Relaxed structures: Cmc21 Ag5SbS4(010) on R-3m Sb2Te3(0001)

1 cell of Ag5SbS4(010) on 4 of Sb2Te3(0001), with [100] along [10-10]; the film is strained by −0.2% and −4.8% in the plane and +3.5% along its normal. The learned potential PET-MAD placed the film on the substrate, for up to three pairs of terminations. DFT then relaxed up to 6 Å on each side of the interface, with the rest of the substrate held and the rest of the film rigid, and the same atoms of each slab alone.

The interface (40 Ag, 32 S, 32 Sb and 36 Te atoms), relaxed in r2SCAN+rVV10:
140
Lattice="0 7.4168 0 -8.5641 0 0 0 0 69.12" pbc="T T F"
Te -8.559 0 6.576
Te -4.277 0 6.576
Te -6.418 3.709 6.576
Te -2.136 3.709 6.576
Sb -6.419 1.239 8.267
Sb -2.137 1.239 8.267
Sb -8.56 4.948 8.267
Sb -4.278 4.948 8.267
Te -8.562 2.474 10.239
Te -4.28 2.474 10.239
Te -6.421 6.183 10.239
Te -2.139 6.183 10.239
Sb -4.282 0 12.207
Sb 0 0 12.207
Sb -6.423 3.708 12.207
Sb -2.141 3.708 12.207
Te -6.423 1.236 13.908
Te -2.141 1.236 13.908
Te -4.282 4.944 13.908
Te 0 4.944 13.908
Te -4.282 2.472 16.937
Te 0 2.472 16.937
Te -6.423 6.181 16.937
Te -2.141 6.181 16.937
Sb -4.282 0 18.638
Sb 0 0 18.638
Sb -6.423 3.708 18.638
Sb -2.141 3.708 18.638
Te -6.423 1.236 20.612
Te -2.141 1.236 20.612
Te -4.282 4.944 20.612
Te 0 4.944 20.612
Sb -4.282 2.472 22.586
Sb 0 2.472 22.586
Sb -6.423 6.181 22.586
Sb -2.141 6.181 22.586
Te -4.282 0 24.287
Te 0 0 24.287
Te -6.423 3.708 24.287
Te -2.141 3.708 24.287
Te -6.423 1.236 27.316
Te -2.141 1.236 27.316
Te -4.282 4.944 27.316
Te 0 4.944 27.316
Sb -4.282 2.472 29.017
Sb 0 2.472 29.017
Sb -6.423 6.181 29.017
Sb -2.141 6.181 29.017
Te 0 0.014 31.004
Te -6.415 3.719 31.004
Te -2.125 3.69 30.991
Te -4.303 7.397 31.013
Sb -6.399 1.184 32.974
Sb -2.172 1.226 33.027
Sb -4.276 4.912 33.006
Sb -0.024 4.934 32.953
Te -0.059 2.486 34.624
Te -6.374 6.156 34.631
Te -4.286 2.447 34.747
Te -2.128 6.174 34.731
S -7.211 0.591 37.261
S -6.902 4.115 37.378
Sb -8.46 2.448 38.151
Ag -5.165 0.69 38.627
Ag -7.832 6.06 38.61
Ag -4.969 3.49 38.708
Ag -2.111 4.364 39.814
S -4.616 5.941 39.945
Ag -2.32 7.316 39.886
S -3.309 2.207 40.01
S -7.549 2.253 40.527
S -0.449 5.93 40.73
Ag -6.436 4.529 41.036
Ag -6.378 7.412 41.131
Ag -0.593 0.846 41.959
Ag -0.552 3.609 42.092
Sb -4.16 2.29 42.416
Ag -3.975 6.027 42.356
S -2.694 0.559 43.319
S -2.713 4.054 43.305
S -6.99 0.343 43.682
S -6.982 4.265 43.667
Sb -8.468 6.001 44.525
Ag -7.992 2.325 44.861
Ag -4.922 4.572 45.081
Ag -4.954 7.349 45.083
Ag -2.145 3.75 45.842
Ag -2.207 0.867 45.861
S -4.79 2.268 46.31
S -3.292 6 46.513
S -7.574 5.995 46.846
S -0.506 2.275 47.05
Ag -6.495 0.864 47.498
Ag -6.421 3.746 47.524
Ag -0.64 4.583 48.277
Ag -0.678 7.359 48.272
Ag -3.715 2.331 48.499
Sb -4.186 5.999 48.836
S -2.713 0.346 49.68
S -2.694 4.267 49.694
S -6.982 0.557 50.041
S -6.99 4.051 50.057
Sb -8.468 2.293 50.899
Ag -7.992 6.034 51.236
Ag -4.922 0.864 51.456
Ag -4.954 3.64 51.457
Ag -2.145 0.041 52.217
Ag -2.207 4.575 52.235
S -4.79 5.976 52.685
S -3.292 2.292 52.888
S -7.574 2.286 53.221
S -0.506 5.983 53.424
Ag -6.421 0.037 53.899
Ag -6.495 4.572 53.873
Ag -0.678 3.651 54.647
Ag -0.64 0.875 54.651
Ag -3.715 6.039 54.874
Sb -4.186 2.291 55.211
S -2.694 0.559 56.068
S -2.713 4.054 56.054
S -6.99 0.343 56.431
S -6.982 4.265 56.416
Sb -8.464 6.002 57.3
Ag -8.178 2.317 57.465
Ag -4.845 4.609 57.707
Ag -4.862 7.388 57.735
Ag -2.175 0.852 58.626
Ag -2.139 3.743 58.578
S -4.751 2.298 59.081
S -3.311 6.001 59.272
S -7.674 6.009 59.738
Ag -6.612 0.855 59.823
S -0.424 2.29 59.8
Ag -6.532 3.813 59.853
Ag -0.842 4.584 61.023
Ag -0.845 7.387 61.045
Ag -3.566 2.3 61.204
Sb -4.121 6 61.704
S -2.749 0.361 62.539
S -2.737 4.235 62.541

The strained slab of Cmc21 Ag5SbS4(010) alone (40 Ag, 32 S and 8 Sb atoms), relaxed in r2SCAN+rVV10:
80
Lattice="0 7.4168 0 -8.5641 0 0 0 0 38.4" pbc="T T F"
S -6.987 0.513 6.548
S -6.995 4.08 6.554
Sb -8.369 2.291 7.361
Ag -7.795 6.011 7.892
Ag -5.073 0.885 8.032
Ag -5.078 3.673 8.021
Ag -2.236 0.086 9.207
Ag -2.288 4.554 9.241
S -3.349 2.299 9.344
S -4.642 6 9.295
S -7.562 2.293 9.8
S -0.447 6.007 10.003
Ag -6.41 0.042 10.435
Ag -6.444 4.561 10.39
Ag -0.546 0.908 11.339
Ag -0.559 3.683 11.331
Ag -3.929 6.033 11.671
Sb -4.151 2.296 11.766
S -2.69 4.058 12.636
S -2.671 0.563 12.65
S -6.967 0.347 13.014
S -6.959 4.269 12.998
Sb -8.445 6.005 13.856
Ag -7.968 2.329 14.193
Ag -4.899 4.576 14.413
Ag -4.931 7.352 14.414
Ag -2.183 0.871 15.192
Ag -2.122 3.754 15.173
S -4.767 2.272 15.642
S -3.268 6.004 15.845
S -7.551 5.998 16.177
S -0.482 2.278 16.381
Ag -6.471 0.868 16.83
Ag -6.398 3.749 16.855
Ag -0.617 4.587 17.608
Ag -0.654 7.363 17.603
Ag -3.692 2.335 17.831
Sb -4.163 6.003 18.167
S -2.69 0.349 19.011
S -2.671 4.271 19.025
S -6.959 0.561 19.372
S -6.967 4.055 19.388
Sb -8.445 2.296 20.231
Ag -7.968 6.037 20.567
Ag -4.899 0.867 20.787
Ag -4.931 3.644 20.789
Ag -2.122 0.045 21.548
Ag -2.183 4.579 21.566
S -4.767 5.98 22.016
S -3.268 2.295 22.219
S -7.551 2.29 22.552
S -0.482 5.987 22.756
Ag -6.398 0.041 23.23
Ag -6.471 4.576 23.204
Ag -0.617 0.879 23.983
Ag -0.654 3.655 23.978
Ag -3.692 6.043 24.205
Sb -4.163 2.294 24.542
S -2.671 0.563 25.399
S -2.69 4.058 25.386
S -6.959 4.269 25.747
S -6.967 0.347 25.763
Sb -8.441 6.005 26.631
Ag -8.155 2.32 26.796
Ag -4.822 4.612 27.038
Ag -4.839 7.392 27.066
Ag -2.115 3.747 27.91
Ag -2.152 0.855 27.958
S -4.728 2.302 28.413
S -3.288 6.005 28.604
S -0.401 2.294 29.131
S -7.651 6.013 29.07
Ag -6.589 0.859 29.154
Ag -6.509 3.816 29.185
Ag -0.819 4.588 30.354
Ag -0.821 7.391 30.376
Ag -3.543 2.303 30.536
Sb -4.097 6.004 31.036
S -2.726 0.364 31.87
S -2.714 4.238 31.872
